Relaxed point defects in Bi2O3 (P21/c)

Each is one defect in a periodic cell, named by the atoms that it adds and removes. Nearby atoms may have rearranged, and its site needn't be the most stable one. Unless it was free, the lattice is the bulk crystal's, which may come from another functional.

One O vacancy (Bi24O35, charge +2), loosely relaxed in r2SCAN+rVV10:
59
Lattice="-5.8606 8.0739 0.0008 2.8854 8.0739 -6.8718 -2.9752 -8.0739 -6.871" pbc="T T T"
Bi -3.481 5.514 -12.778
O -1.963 1.629 -12.285
Bi -0.974 -0.371 -12.206
Bi -0.593 3.659 -11.82
O -5.434 5.672 -11.707
Bi -3.948 1.516 -11.261
Bi -3.958 9.473 -11.224
O -2.546 4.396 -11.146
O -3.114 -0.3 -10.42
O -3.085 7.691 -10.418
O -0.002 0.217 -10.245
O -6.378 3.678 -9.43
O -0.531 3.697 -9.418
Bi -5.022 6.524 -9.37
O -3.454 2.402 -8.933
Bi -2.479 4.384 -8.832
Bi -2.43 -3.672 -8.731
Bi -2.07 8.373 -8.453
Bi -2.104 0.351 -8.425
O -1.12 -1.648 -8.281
O -1.088 6.504 -8.304
O -4.019 -0.39 -7.76
Bi -5.408 2.519 -7.794
O -4.01 7.719 -7.768
Bi 0.337 2.663 -7.651
O 1.864 7.706 -7.723
O -4.515 4.288 -6.956
O -4.474 -3.827 -6.9
O 1.396 4.351 -6.949
O -1.349 3.707 -6.769
O -7.276 3.771 -6.761
O -1.368 11.822 -6.773
O -1.943 8.467 -6.083
O -1.981 0.45 -6.038
O -7.805 0.466 -6
Bi -6.414 5.563 -5.942
Bi -0.559 5.596 -5.918
O -4.964 9.76 -5.484
Bi -3.855 -0.367 -5.363
O -4.929 1.627 -5.435
Bi -3.877 7.757 -5.4
Bi -3.538 3.672 -4.998
O -2.508 5.679 -4.911
Bi -3.523 11.783 -4.921
O -2.498 -2.388 -4.837
Bi -1.026 1.532 -4.338
O -5.374 4.513 -4.25
O 0.433 4.504 -4.276
O -0.143 -0.256 -3.529
O -2.894 8.354 -3.4
O -2.904 0.246 -3.343
O -3.275 3.618 -2.584
Bi -1.982 6.591 -2.595
Bi -1.98 -1.514 -2.533
O -0.403 2.343 -1.989
Bi -5.11 4.441 -1.9
O -4.109 6.299 -1.555
Bi -5.01 8.443 -1.597
Bi -2.358 2.467 -0.875

One Bi vacancy (Bi23O36, charge -3), loosely relaxed in r2SCAN+rVV10:
59
Lattice="-5.8606 8.0739 0.0008 2.8854 8.0739 -6.8718 -2.9752 -8.0739 -6.871" pbc="T T T"
Bi -3.398 5.457 -12.755
O -2.023 1.591 -12.283
Bi -0.876 -0.323 -12.172
Bi -0.479 3.504 -11.848
O -5.357 5.654 -11.705
Bi -3.963 1.549 -11.209
O -2.474 4.222 -11.183
O -3.134 -0.254 -10.36
O -3.047 7.33 -10.306
O -0.158 0.17 -10.13
O -6.423 3.619 -9.458
O -0.469 3.646 -9.446
Bi -4.945 6.554 -9.439
Bi -2.452 -3.691 -8.758
O -3.468 2.422 -8.85
Bi -2.394 4.404 -8.809
O -3.394 10.505 -8.792
Bi -2.21 8.42 -8.65
Bi -2.076 0.315 -8.423
O -1.038 6.425 -8.259
O -1.236 -1.701 -8.221
Bi 0.528 2.506 -7.83
O 1.798 7.633 -7.8
O -4.035 -0.393 -7.731
Bi -5.388 2.523 -7.661
O -4.079 7.755 -7.734
O 1.328 4.316 -6.955
O -4.449 -3.93 -6.912
O -4.54 4.374 -6.95
O -7.299 3.831 -6.798
O -1.442 3.843 -6.798
O -1.367 11.824 -6.764
O -7.968 0.608 -6.145
O -1.98 8.599 -6.061
O -1.895 0.21 -5.998
Bi -0.51 5.635 -6.032
Bi -6.511 5.667 -5.961
O -4.471 1.819 -5.652
Bi -3.959 -0.234 -5.365
Bi -3.828 7.753 -5.381
O -4.894 9.773 -5.4
Bi -3.533 3.789 -4.986
O -2.601 -2.459 -4.905
O -2.451 5.852 -4.916
Bi -3.557 11.761 -4.933
Bi -1.018 1.467 -4.385
O 0.435 4.515 -4.297
O -5.392 4.601 -4.248
O -0.184 -0.308 -3.583
O -2.926 0.268 -3.37
O -2.875 8.374 -3.369
Bi -2.024 -1.528 -2.571
O -3.382 3.615 -2.536
Bi -2.019 6.596 -2.537
O -0.525 2.335 -2.051
Bi -5.282 4.406 -1.892
Bi -5.018 8.449 -1.463
O -3.94 6.441 -1.376
Bi -2.455 2.435 -0.903

One Bi vacancy (Bi23O36, charge -2, atomic moments summing to 0.9 μB), loosely relaxed in r2SCAN+rVV10:
59
Lattice="-5.8606 8.0739 0.0008 2.8854 8.0739 -6.8718 -2.9752 -8.0739 -6.871" pbc="T T T"
Bi -3.395 5.458 -12.757
O -2.036 1.586 -12.32
Bi -0.879 -0.317 -12.182
Bi -0.496 3.494 -11.868
O -5.351 5.651 -11.724
Bi -3.973 1.533 -11.223
O -2.491 4.197 -11.188
O -3.134 -0.251 -10.347
O -3.025 7.304 -10.287
O -0.168 0.179 -10.13
O -6.409 3.606 -9.443
O -0.468 3.633 -9.435
Bi -4.948 6.566 -9.438
O -3.491 2.434 -8.858
Bi -2.456 -3.693 -8.77
Bi -2.391 4.402 -8.832
O -3.373 10.499 -8.791
Bi -2.203 8.398 -8.62
Bi -2.082 0.33 -8.427
O -1.252 -1.693 -8.226
O -1.012 6.405 -8.235
Bi 0.551 2.478 -7.85
O 1.804 7.635 -7.796
O -4.04 -0.372 -7.704
Bi -5.389 2.559 -7.681
O -4.103 7.776 -7.734
O 1.314 4.303 -6.955
O -4.447 -3.944 -6.928
O -4.545 4.408 -6.95
O -7.315 3.852 -6.799
O -1.356 11.833 -6.808
O -1.51 3.82 -6.737
O -7.984 0.642 -6.135
O -1.865 0.162 -5.987
Bi -0.497 5.589 -6.032
Bi -6.571 5.717 -5.986
O -1.991 8.547 -6.045
O -4.315 1.882 -5.626
Bi -3.867 7.767 -5.365
O -4.886 9.759 -5.391
Bi -3.916 -0.255 -5.338
Bi -3.573 3.859 -5.009
O -2.671 -2.422 -4.925
O -2.446 5.763 -4.883
Bi -3.536 11.759 -4.946
Bi -1.024 1.476 -4.379
O 0.47 4.508 -4.293
O -5.406 4.636 -4.26
O -0.174 -0.291 -3.571
O -2.911 0.258 -3.357
O -2.884 8.353 -3.367
Bi -2.009 -1.536 -2.553
O -3.371 3.628 -2.615
Bi -2.018 6.605 -2.488
O -0.524 2.328 -2.074
Bi -5.276 4.41 -1.902
Bi -5.014 8.458 -1.456
O -3.945 6.443 -1.354
Bi -2.45 2.427 -0.925

One interstitial O atom (Bi24O37, charge -2), loosely relaxed in r2SCAN+rVV10:
61
Lattice="-5.8606 8.0739 0.0008 2.8854 8.0739 -6.8718 -2.9752 -8.0739 -6.871" pbc="T T T"
Bi -3.504 5.587 -12.878
Bi -1 -0.361 -12.159
O -1.938 1.668 -12.222
Bi -0.643 3.738 -11.878
O -5.406 5.787 -11.704
Bi -3.941 1.456 -11.172
O -2.52 4.512 -11.157
Bi -4.123 9.636 -11.112
O -3.085 -0.319 -10.372
O -3.142 7.85 -10.373
O -0.033 0.2 -10.143
O -6.356 3.533 -9.455
O -0.449 3.602 -9.464
Bi -4.956 6.505 -9.402
O -3.389 2.321 -8.969
Bi -2.395 -3.744 -8.782
Bi -2.38 4.321 -8.773
O -3.377 10.441 -8.841
O -1.049 6.406 -8.41
Bi -2.048 8.404 -8.389
O -1.06 -1.8 -8.321
Bi -2.067 0.307 -8.178
Bi -5.374 2.463 -7.767
O -3.976 -0.597 -7.667
Bi 0.538 2.506 -7.744
O -3.908 7.603 -7.723
O 1.839 7.633 -7.727
O -4.529 -3.792 -6.972
O -4.408 4.193 -6.987
O 1.399 4.308 -6.964
O -7.267 3.667 -6.845
O -1.347 3.753 -6.788
O -1.413 11.87 -6.764
O -0.55 -0.093 -6.206
O -2.76 1.251 -6.149
O -1.865 8.382 -6.055
O -7.886 0.457 -5.97
Bi -6.398 5.568 -6.012
Bi -0.535 5.558 -5.958
O -4.566 9.827 -5.461
Bi -3.873 7.737 -5.401
Bi -4.066 -0.198 -5.3
O -5.178 1.711 -5.344
O -2.496 -2.305 -4.962
Bi -3.499 3.611 -4.984
Bi -3.451 11.78 -4.983
O -2.456 5.616 -4.886
Bi -0.942 1.311 -4.663
O 0.502 4.497 -4.312
O -5.364 4.459 -4.245
O -2.783 0.251 -3.474
O -5.907 7.72 -3.467
O -2.832 8.335 -3.323
Bi -1.961 -1.54 -2.592
Bi -1.971 6.53 -2.56
O -3.343 3.608 -2.534
O -0.467 2.326 -1.973
Bi -5.253 4.409 -1.929
Bi -5.021 8.436 -1.565
O -3.938 6.402 -1.419
Bi -2.389 2.476 -0.919

One interstitial O atom (Bi24O37, charge -1, atomic moments summing to 0.9 μB), loosely relaxed in r2SCAN+rVV10:
61
Lattice="-5.8606 8.0739 0.0008 2.8854 8.0739 -6.8718 -2.9752 -8.0739 -6.871" pbc="T T T"
Bi -3.504 5.598 -12.864
Bi -0.993 -0.379 -12.151
O -1.94 1.649 -12.249
Bi -0.658 3.706 -11.902
O -5.408 5.749 -11.698
Bi -3.927 1.464 -11.178
O -2.532 4.474 -11.173
Bi -4.116 9.619 -11.115
O -3.141 7.836 -10.365
O -3.072 -0.305 -10.337
O -0.039 0.194 -10.126
O -6.364 3.521 -9.468
O -0.443 3.621 -9.476
Bi -4.943 6.51 -9.39
O -3.366 2.32 -8.927
Bi -2.416 -3.754 -8.835
Bi -2.36 4.351 -8.798
O -3.392 10.449 -8.849
O -1.047 6.41 -8.397
Bi -2.052 8.406 -8.383
O -1.062 -1.826 -8.259
Bi -2.104 0.323 -8.211
Bi -5.369 2.479 -7.788
Bi 0.526 2.516 -7.762
O -4.004 -0.548 -7.665
O -3.905 7.598 -7.709
O 1.851 7.62 -7.705
O -4.538 -3.795 -6.993
O -4.488 4.276 -7.008
O 1.403 4.307 -6.98
O -7.299 3.672 -6.846
O -1.368 3.789 -6.801
O -1.427 11.895 -6.804
O -0.573 -0.271 -6.094
O -2.678 1.237 -6.132
Bi -6.463 5.554 -6.055
Bi -0.522 5.573 -5.972
O -1.85 8.39 -6.039
O -7.865 0.414 -5.95
O -4.61 9.794 -5.486
Bi -3.84 7.714 -5.374
Bi -4.037 -0.178 -5.295
O -5.149 1.735 -5.328
O -2.502 -2.326 -4.987
Bi -3.493 3.663 -5.029
Bi -3.45 11.757 -5.003
O -2.428 5.64 -4.877
Bi -0.912 1.286 -4.588
O 0.509 4.481 -4.329
O -5.352 4.62 -4.334
O -2.765 0.25 -3.448
O -5.88 7.712 -3.411
O -2.822 8.345 -3.311
Bi -1.948 -1.54 -2.567
O -3.376 3.6 -2.592
Bi -1.975 6.538 -2.542
O -0.477 2.323 -2.012
Bi -5.255 4.418 -1.91
Bi -5 8.427 -1.525
O -3.947 6.399 -1.404
Bi -2.4 2.483 -0.953

One interstitial Bi atom (Bi25O36, charge +5), loosely relaxed in r2SCAN+rVV10:
61
Lattice="-5.8606 8.0739 0.0008 2.8854 8.0739 -6.8718 -2.9752 -8.0739 -6.871" pbc="T T T"
Bi -3.704 5.764 -12.881
O -1.431 1.945 -12.414
Bi -0.963 -0.29 -12.184
Bi -0.719 3.884 -12.036
O -5.683 5.709 -11.715
Bi -4.017 1.16 -11.282
O -2.609 4.506 -11.268
Bi -4.094 9.65 -11.272
O -3.116 7.927 -10.413
O -3.081 -0.487 -10.35
O -0.027 0.26 -10.222
O -0.444 3.406 -9.854
Bi -5.026 6.564 -9.452
O -6.387 3.579 -9.32
O -3.561 2.28 -9.176
Bi -2.323 4.099 -9.133
O -3.487 10.527 -8.984
Bi -2.441 -3.708 -8.811
Bi -2.113 8.718 -8.654
Bi -2.093 0.262 -8.371
O -1.213 6.551 -8.434
O -1.069 -1.693 -8.302
Bi -5.292 2.433 -7.82
O -4.099 7.826 -7.814
O -4.064 -0.351 -7.706
Bi 0.53 2.344 -7.74
O 1.816 7.73 -7.677
O -4.588 -3.592 -7.004
O -1.252 3.728 -6.885
O -4.649 4.3 -6.901
Bi -2.839 6.182 -6.917
O -1.522 11.985 -6.757
O -4.371 12.153 -6.822
O -1.78 -4.36 -6.491
O -2.131 8.133 -6.052
O -7.712 0.149 -5.977
O -1.985 0.421 -5.974
Bi -6.501 5.502 -5.942
Bi -0.167 5.247 -5.829
O -4.955 1.721 -5.37
O -4.91 9.758 -5.439
Bi -3.948 -0.258 -5.346
Bi -4.245 7.855 -4.87
Bi -3.297 11.643 -4.894
O -2.594 -2.383 -4.78
Bi -3.667 3.624 -4.777
O -2.356 5.555 -4.754
Bi -1.115 1.683 -4.331
O 0.523 4.115 -4.214
O -5.467 4.593 -4.215
O -0.121 -0.066 -3.456
O -2.919 0.435 -3.32
O -2.846 8.427 -3.303
Bi -2.081 -1.362 -2.487
O -3.513 3.691 -2.5
Bi -2.054 6.48 -2.42
O -0.607 2.439 -1.995
Bi -5.436 4.498 -1.833
O -4.056 6.526 -1.448
Bi -5.052 8.567 -1.379
Bi -2.486 2.611 -0.841

One interstitial Bi atom (Bi25O36, charge +3), loosely relaxed in r2SCAN+rVV10:
61
Lattice="-5.8606 8.0739 0.0008 2.8854 8.0739 -6.8718 -2.9752 -8.0739 -6.871" pbc="T T T"
Bi -3.559 5.596 -12.834
O -2.036 1.72 -12.295
Bi -0.976 -0.288 -12.25
Bi -0.737 3.616 -11.696
O -5.504 5.732 -11.75
Bi -4.03 1.591 -11.289
Bi -4.048 9.757 -11.171
O -2.576 4.549 -11.133
O -3.083 -0.137 -10.436
O -3.113 7.935 -10.357
O 0.006 0.414 -10.198
O -6.272 3.452 -9.532
O -0.634 3.595 -9.421
Bi -5.038 6.664 -9.404
Bi -2.346 -3.935 -9.086
O -3.492 2.458 -8.988
O -3.448 10.49 -8.85
Bi -2.089 0.664 -8.654
Bi -2.498 4.476 -8.718
O -1.196 -1.483 -8.448
O -1.106 6.444 -8.275
Bi -2.111 8.497 -8.274
O -4.038 -0.237 -7.845
Bi -5.367 2.415 -7.771
Bi 0.461 2.559 -7.76
O -4.01 7.676 -7.716
O 1.895 7.658 -7.697
O 1.313 4.389 -7.013
O -4.509 -3.725 -6.939
Bi -2.808 -1.838 -6.898
O -4.384 4.148 -6.865
O -7.151 3.712 -6.778
O -1.441 3.822 -6.788
O -1.424 11.86 -6.782
O -2.084 0.138 -6.049
O -7.799 0.483 -5.993
Bi -0.567 5.626 -6.008
O -1.936 8.392 -6.009
Bi -6.037 5.262 -5.835
O -4.833 9.696 -5.459
O -4.877 1.716 -5.284
Bi -3.875 7.706 -5.339
Bi -3.478 11.8 -5.123
Bi -3.29 3.588 -4.895
Bi -4.181 -0.199 -4.846
O -2.515 5.657 -4.848
O -2.368 -2.497 -4.708
Bi -0.943 1.311 -4.445
O 0.449 4.409 -4.367
O -5.291 4.205 -4.218
O -5.964 7.665 -3.504
O -2.891 8.354 -3.397
O -2.889 0.296 -3.222
Bi -2.006 6.586 -2.63
Bi -1.996 -1.576 -2.462
O -3.317 3.689 -2.545
O -0.515 2.297 -2.23
Bi -5.255 4.414 -1.891
O -3.916 6.424 -1.476
Bi -4.953 8.384 -1.546
Bi -2.371 2.548 -0.936

One interstitial Bi atom (Bi25O36, charge +2, atomic moments summing to 0.8 μB), loosely relaxed in r2SCAN+rVV10:
61
Lattice="-5.8606 8.0739 0.0008 2.8854 8.0739 -6.8718 -2.9752 -8.0739 -6.871" pbc="T T T"
Bi -3.54 5.587 -12.85
O -2.042 1.7 -12.321
Bi -0.977 -0.32 -12.242
O -5.509 5.743 -11.754
Bi -0.756 3.578 -11.69
Bi -4.028 1.583 -11.3
Bi -4.074 9.76 -11.212
O -2.579 4.534 -11.135
O -3.066 -0.152 -10.478
O -3.168 7.959 -10.35
O -0.018 0.402 -10.231
O -6.233 3.526 -9.519
O -0.617 3.59 -9.422
Bi -5.046 6.644 -9.421
Bi -2.301 -3.879 -8.988
O -3.43 2.452 -9.03
O -3.441 10.503 -8.842
Bi -2.052 0.589 -8.656
Bi -2.488 4.468 -8.729
O -1.183 -1.527 -8.501
O -1.088 6.453 -8.29
Bi -2.147 8.496 -8.25
O -4.052 -0.143 -7.939
Bi -5.318 2.377 -7.8
Bi 0.468 2.557 -7.751
O 1.959 7.622 -7.686
O -4.053 7.691 -7.711
O 1.307 4.391 -6.999
O -4.532 -3.781 -6.947
O -4.395 4.153 -6.911
Bi -3.052 -1.803 -6.767
O -7.152 3.596 -6.768
O -1.435 3.813 -6.781
O -1.426 11.846 -6.791
O -2.101 0.163 -6.002
O -7.809 0.477 -5.996
Bi -0.561 5.614 -6.001
O -1.961 8.371 -6.009
Bi -6.144 5.263 -5.905
O -4.821 9.704 -5.458
O -4.951 1.719 -5.391
Bi -3.913 7.69 -5.333
Bi -3.488 11.812 -5.079
Bi -3.332 3.603 -4.934
O -2.521 5.656 -4.854
O -2.338 -2.549 -4.687
Bi -4.14 -0.119 -4.715
Bi -0.936 1.36 -4.408
O -5.306 4.257 -4.255
O 0.456 4.452 -4.328
O -5.921 7.701 -3.508
O -2.888 8.351 -3.423
O -2.754 0.38 -3.076
Bi -1.985 6.598 -2.654
O -3.327 3.656 -2.57
Bi -1.961 -1.564 -2.442
O -0.47 2.299 -2.187
Bi -5.246 4.405 -1.901
O -3.878 6.425 -1.481
Bi -4.918 8.4 -1.538
Bi -2.37 2.492 -0.974

O in place of one Bi atom (Bi23O37, charge +1), loosely relaxed in r2SCAN+rVV10:
60
Lattice="-5.8606 8.0739 0.0008 2.8854 8.0739 -6.8718 -2.9752 -8.0739 -6.871" pbc="T T T"
Bi -3.48 5.542 -12.786
O -4.772 8.259 -12.649
O -1.981 1.624 -12.376
Bi -1.024 -0.383 -12.08
Bi -0.519 3.591 -11.823
O -5.454 5.625 -11.741
O -3.869 8.722 -11.609
Bi -3.962 1.568 -11.224
O -2.506 4.352 -11.151
O -3.393 7.589 -10.791
O -3.094 -0.209 -10.385
O -0.283 0.143 -10.086
O -6.372 3.628 -9.39
O -0.519 3.593 -9.358
Bi -5.092 6.519 -9.388
Bi 0.868 6.535 -9.303
O -3.551 2.429 -8.952
Bi -2.44 4.371 -8.859
Bi -2.455 -3.709 -8.726
O -3.312 10.465 -8.675
Bi -2.087 0.378 -8.401
Bi -2.185 8.478 -8.364
O -1.057 6.392 -8.269
O -1.184 -1.66 -8.223
Bi 0.588 2.396 -7.841
O -4.11 7.752 -7.81
O -4.015 -0.363 -7.663
Bi -5.397 2.59 -7.666
O 1.96 7.652 -7.671
O -4.426 -3.895 -6.914
O 1.193 4.263 -6.913
O -4.529 4.446 -6.944
O -1.328 11.852 -6.869
O -7.327 3.866 -6.75
O -1.744 3.757 -6.443
O -2.031 8.566 -6.128
Bi -0.541 5.489 -5.958
Bi -6.579 5.74 -5.956
O -1.756 0.119 -5.94
O -4.021 1.987 -5.579
O -4.899 9.745 -5.436
Bi -3.8 -0.224 -5.301
Bi -3.923 7.783 -5.305
Bi -3.571 3.927 -5.054
Bi -3.547 11.751 -4.953
O -2.649 -2.359 -4.815
O -2.513 5.729 -4.759
Bi -1.021 1.515 -4.352
O -5.404 4.609 -4.296
O 0.472 4.502 -4.249
O -5.852 7.872 -3.51
O -2.858 8.374 -3.397
O -2.787 0.262 -3.292
O -3.321 3.609 -2.806
Bi -1.962 6.606 -2.48
O -0.445 2.323 -2.021
Bi -5.212 4.397 -1.96
Bi -4.946 8.43 -1.599
O -3.929 6.424 -1.475
Bi -2.377 2.451 -0.883

O in place of one Bi atom (Bi23O37, charge +3), loosely relaxed in r2SCAN+rVV10:
60
Lattice="-5.8606 8.0739 0.0008 2.8854 8.0739 -6.8718 -2.9752 -8.0739 -6.871" pbc="T T T"
Bi -3.368 5.437 -12.834
O -2.055 1.572 -12.564
Bi -0.545 -0.284 -12.455
Bi -0.428 3.573 -11.889
O -5.378 5.694 -11.91
Bi -3.847 1.621 -11.317
O -2.492 4.221 -11.196
O -4.372 8.652 -10.75
O -3.325 7.758 -10.382
O -3.247 -0.191 -10.338
O -5.634 8.29 -9.975
O -0.448 3.656 -9.377
O -6.206 3.851 -9.386
Bi 0.725 6.402 -9.38
Bi -5.071 6.235 -9.189
Bi -2.405 4.34 -8.893
Bi -2.367 -3.723 -8.761
O -3.458 2.371 -8.799
O -3.35 10.402 -8.601
Bi -2.195 0.42 -8.369
Bi -2.214 8.438 -8.371
O -1.177 -1.667 -8.328
O -1.143 6.332 -8.264
Bi 0.54 2.415 -7.82
Bi -5.408 2.582 -7.651
O 1.893 7.505 -7.732
O -4.016 -0.382 -7.615
O -4.059 7.548 -7.641
O -4.344 -3.93 -6.965
O -4.567 4.506 -6.974
O 1.172 4.282 -6.909
O -1.196 11.752 -6.947
O -7.324 3.917 -6.724
O -7.614 0.608 -6.612
O -1.737 3.814 -6.364
O -1.861 0.213 -5.975
O -2.064 8.607 -5.969
Bi -0.533 5.582 -5.917
Bi -6.601 5.771 -5.918
O -4.139 2.063 -5.618
Bi -3.948 7.798 -5.358
O -4.953 9.782 -5.407
Bi -3.89 -0.127 -5.278
Bi -3.574 4 -5.091
Bi -3.563 11.79 -5.001
O -2.703 -2.376 -4.834
O -2.528 5.826 -4.75
Bi -1.047 1.532 -4.349
O -5.432 4.659 -4.319
O 0.51 4.568 -4.239
O -0.151 -0.322 -3.571
O -2.889 0.202 -3.28
O -3.19 8.435 -2.983
O -3.34 3.596 -2.91
Bi -1.998 6.655 -2.465
O -0.022 2.105 -2.106
Bi -5.238 4.312 -2.02
Bi -5.018 8.235 -1.755
O -4.034 6.354 -1.428
Bi -2.352 2.44 -0.901

O in place of one Bi atom (Bi23O37, charge -1), loosely relaxed in r2SCAN+rVV10:
60
Lattice="-5.8606 8.0739 0.0008 2.8854 8.0739 -6.8718 -2.9752 -8.0739 -6.871" pbc="T T T"
Bi -3.464 5.528 -12.756
O -4.788 8.271 -12.636
O -1.966 1.621 -12.222
Bi -1.036 -0.384 -12.058
Bi -0.507 3.584 -11.779
O -5.451 5.637 -11.68
O -3.899 8.743 -11.589
Bi -3.948 1.591 -11.183
O -2.478 4.381 -11.149
O -3.398 7.618 -10.771
O -3.116 -0.238 -10.396
O -0.276 0.099 -10.067
O -6.394 3.677 -9.43
O -0.489 3.673 -9.414
Bi -5.099 6.457 -9.38
O -3.491 2.415 -8.948
Bi -2.415 4.41 -8.776
Bi -2.451 -3.699 -8.719
O -3.368 10.492 -8.645
Bi -2.064 0.322 -8.399
Bi -2.23 8.54 -8.418
O -1.092 6.451 -8.324
O -1.161 -1.699 -8.22
Bi 0.49 2.518 -7.78
O -4.073 7.688 -7.8
O -3.981 -0.474 -7.724
Bi -5.361 2.526 -7.66
O 1.961 7.656 -7.652
O -4.45 -3.869 -6.888
O 1.298 4.328 -6.932
O -4.527 4.372 -6.94
O -7.308 3.812 -6.759
O -1.457 3.806 -6.771
O -1.385 11.848 -6.738
O -2.033 8.644 -6.167
O -1.776 0.144 -5.966
Bi -0.524 5.587 -6.003
Bi -6.466 5.609 -5.889
O -4.245 1.808 -5.774
Bi -3.841 -0.247 -5.393
Bi -3.866 7.761 -5.365
O -4.912 9.765 -5.441
Bi -3.512 3.782 -4.958
O -2.466 5.875 -4.906
Bi -3.558 11.757 -4.931
O -2.521 -2.435 -4.754
Bi -1.019 1.508 -4.375
O 0.411 4.51 -4.288
O -5.409 4.524 -4.227
O -5.892 7.87 -3.5
O -2.865 8.385 -3.4
O -2.826 0.302 -3.345
Bi -1.994 6.565 -2.575
Bi -2.046 -1.501 -2.486
O -3.37 3.642 -2.501
O -0.497 2.351 -2.049
Bi -5.283 4.417 -1.859
Bi -4.965 8.434 -1.599
O -3.94 6.46 -1.488
Bi -2.425 2.499 -0.879

O in place of one Bi atom (Bi23O37, charge -3), loosely relaxed in r2SCAN+rVV10:
60
Lattice="-5.8606 8.0739 0.0008 2.8854 8.0739 -6.8718 -2.9752 -8.0739 -6.871" pbc="T T T"
Bi -3.354 5.413 -12.677
O -2.058 1.547 -12.371
Bi -0.882 -0.319 -12.204
Bi -0.425 3.451 -11.881
O -5.346 5.661 -11.71
Bi -3.931 1.646 -11.221
O -2.511 3.98 -11.221
O -2.598 6.373 -10.56
O -3.151 -0.192 -10.366
O -3.146 7.72 -10.355
O -0.222 0.235 -10.142
O -0.425 3.762 -9.452
O -6.41 3.727 -9.449
Bi -5.074 6.609 -9.368
O -3.502 2.441 -8.896
Bi -2.392 4.486 -8.887
Bi -2.473 -3.65 -8.761
O -3.407 10.538 -8.726
Bi -2.118 0.402 -8.439
Bi -2.211 8.573 -8.408
O -1.186 -1.626 -8.257
O -1.094 6.506 -8.195
Bi 0.476 2.605 -7.802
O 1.784 7.656 -7.811
O -4.027 -0.386 -7.739
Bi -5.396 2.574 -7.683
O -4.105 7.79 -7.724
O -4.569 4.436 -6.966
O -4.379 -3.964 -6.908
O 1.325 4.385 -6.932
O -7.309 3.858 -6.797
O -1.438 3.894 -6.78
O -1.352 11.776 -6.777
O -8.02 0.701 -6.155
O -2.072 8.67 -6.066
O -1.893 0.218 -6.001
Bi -0.535 5.683 -6.008
Bi -6.537 5.685 -5.923
O -4.441 1.884 -5.708
Bi -3.959 -0.175 -5.387
O -4.93 9.821 -5.388
Bi -3.896 7.804 -5.313
Bi -3.545 3.844 -5.008
O -2.636 -2.488 -4.919
O -2.482 5.915 -4.912
Bi -3.568 11.803 -4.924
Bi -1.057 1.517 -4.386
O 0.426 4.559 -4.274
O -5.416 4.633 -4.243
O -0.207 -0.257 -3.583
O -2.955 0.324 -3.366
O -2.912 8.416 -3.366
Bi -2.104 -1.479 -2.562
Bi -2.035 6.637 -2.552
O -3.372 3.68 -2.542
O -0.499 2.391 -2.117
Bi -5.265 4.455 -1.859
Bi -5.03 8.474 -1.482
O -3.962 6.481 -1.413
Bi -2.432 2.46 -0.929

O in place of one Bi atom (Bi23O37, charge -5), loosely relaxed in r2SCAN+rVV10:
60
Lattice="-5.8606 8.0739 0.0008 2.8854 8.0739 -6.8718 -2.9752 -8.0739 -6.871" pbc="T T T"
Bi -3.387 5.408 -12.696
O -2.124 1.691 -12.254
Bi -0.985 -0.246 -12.191
O -5.507 5.816 -11.936
Bi 0.028 3.304 -11.718
Bi -3.979 1.656 -11.173
O -3.259 4.107 -11.032
O -3.006 7.365 -10.36
O -3.13 -0.194 -10.307
O -0.107 0.269 -10.167
O -4.284 11.255 -10.162
O -0.893 3.446 -9.62
Bi -4.924 6.581 -9.59
O -6.394 3.517 -9.474
Bi -2.403 -3.742 -8.864
O -3.556 2.337 -8.799
Bi -2.604 4.353 -8.837
Bi -2.091 8.287 -8.53
Bi -2.089 0.325 -8.403
O -1.251 -1.718 -8.312
Bi 0.72 2.431 -8.336
O -0.954 6.242 -8.34
O -2.964 10.341 -8.156
O -4.029 7.599 -7.786
O 1.83 7.555 -7.768
O -4.047 -0.38 -7.702
Bi -5.451 2.45 -7.633
O 1.241 4.253 -7.118
O -4.459 -3.824 -6.974
O -4.58 4.301 -6.98
O -7.262 3.81 -6.756
O -1.58 3.827 -6.793
O -1.34 11.87 -6.797
O -8.154 0.881 -6.136
Bi -0.515 5.551 -6.139
O -1.857 0.151 -5.983
Bi -6.435 5.7 -6.033
O -1.908 8.456 -6.047
O -4.49 1.765 -5.611
Bi -3.935 -0.263 -5.32
Bi -3.778 7.709 -5.342
O -4.81 9.736 -5.349
Bi -3.566 11.748 -5.184
Bi -3.432 3.792 -5.046
O -2.46 -2.554 -4.854
O -2.387 5.811 -4.884
Bi -0.951 1.477 -4.407
O 0.458 4.45 -4.367
O -5.17 4.854 -4.336
O -0.138 -0.298 -3.563
O -2.858 0.195 -3.368
O -2.944 8.283 -3.323
Bi -1.933 -1.613 -2.612
O -3.333 3.575 -2.608
Bi -2.023 6.559 -2.484
O -0.498 2.302 -2.109
Bi -5.268 4.293 -2.002
Bi -5.034 8.426 -1.479
O -3.944 6.42 -1.345
Bi -2.432 2.532 -0.831
